Relaxed surfaces of ThGe (P63/mmc)

Miller indices refer to the conventional cell with roughly a = 5.1 Å, c = 6.1 Å. A slab's termination, or an adsorbate's site, needn't be the most stable one. Unless it was free, the lattice is the bulk crystal's, which may come from another functional.

A (21-30) slab (14 Ge and 14 Th atoms), relaxed in r2SCAN with the first 12 atoms held:
28
Lattice="6.0717 0 0 0 13.5343 0 0 0 26.7829" pbc="T T F"
Ge 1.518 8.701 11.159
Th 4.554 8.701 11.159
Th 1.518 2.9 12.275
Ge 4.554 2.9 12.275
Ge 1.518 0 12.833
Th 4.554 0 12.833
Th 1.518 7.734 13.95
Ge 4.554 7.734 13.95
Ge 1.518 4.834 14.508
Th 4.554 4.834 14.508
Th 1.518 12.568 15.624
Ge 4.554 12.568 15.624
Ge 1.926 3.4 9.137
Ge 4.711 6.632 9.064
Ge 0.749 1.217 9.339
Th 4.963 3.813 9.459
Th 1.65 6.343 9.452
Th 3.834 1.013 9.79
Ge 4.308 11.644 10.46
Th 1.29 11.791 10.538
Th 4.326 9.477 16.245
Ge 1.272 9.624 16.323
Th 0.798 6.721 16.993
Th 4.686 1.391 17.331
Th 1.927 3.92 17.324
Ge 3.785 6.517 17.444
Ge 4.962 4.334 17.646
Ge 1.675 1.102 17.719

A (10-10) slab (8 Ge and 8 Th atoms), relaxed in r2SCAN:
16
Lattice="5.1155 0 0 0 6.0717 0 0 0 30.3872" pbc="T T F"
Ge 2.558 1.518 7.857
Th 2.558 4.554 7.919
Th 0 1.518 9.295
Ge 0 4.554 9.274
Ge 0 1.518 12.255
Th 0 4.554 12.258
Th 2.558 1.518 13.718
Ge 2.558 4.554 13.712
Ge 2.558 1.518 16.675
Th 2.558 4.554 16.669
Th 0 1.518 18.13
Ge 0 4.554 18.133
Ge 0 1.518 21.113
Th 0 4.554 21.092
Th 2.558 1.518 22.468
Ge 2.558 4.554 22.53

A (0001) slab (6 Ge and 6 Th atoms), relaxed in r2SCAN:
12
Lattice="5.1155 0 0 -2.5577 4.4301 0 0 0 30.7992" pbc="T T F"
Th 2.558 1.477 7.899
Ge 0 2.953 7.893
Ge 2.558 1.477 10.83
Th 0 2.953 10.859
Th 2.558 1.477 13.879
Ge 0 2.953 13.894
Ge 2.558 1.477 16.906
Th 0 2.953 16.921
Th 2.558 1.477 19.94
Ge 0 2.953 19.969
Ge 2.558 1.477 22.906
Th 0 2.953 22.9

A (11-20) slab (12 Ge and 12 Th atoms), relaxed in r2SCAN:
24
Lattice="6.0717 0 0 0 8.8603 0 0 0 28.4087" pbc="T T F"
Ge 4.554 2.995 7.842
Ge 1.518 5.865 7.842
Th 1.518 3.001 7.878
Th 4.554 5.859 7.878
Ge 1.518 1.477 10.348
Ge 4.554 7.383 10.348
Th 4.554 1.496 10.362
Th 1.518 7.364 10.362
Ge 4.554 2.947 12.939
Th 1.518 2.96 12.919
Ge 1.518 5.913 12.939
Th 4.554 5.9 12.919
Ge 1.518 1.483 15.47
Th 4.554 1.47 15.49
Th 1.518 7.39 15.49
Ge 4.554 7.377 15.47
Th 1.518 2.934 18.047
Th 4.554 5.926 18.047
Ge 4.554 2.953 18.061
Ge 1.518 5.907 18.061
Th 4.554 1.429 20.531
Th 1.518 7.432 20.531
Ge 1.518 1.435 20.566
Ge 4.554 7.425 20.566
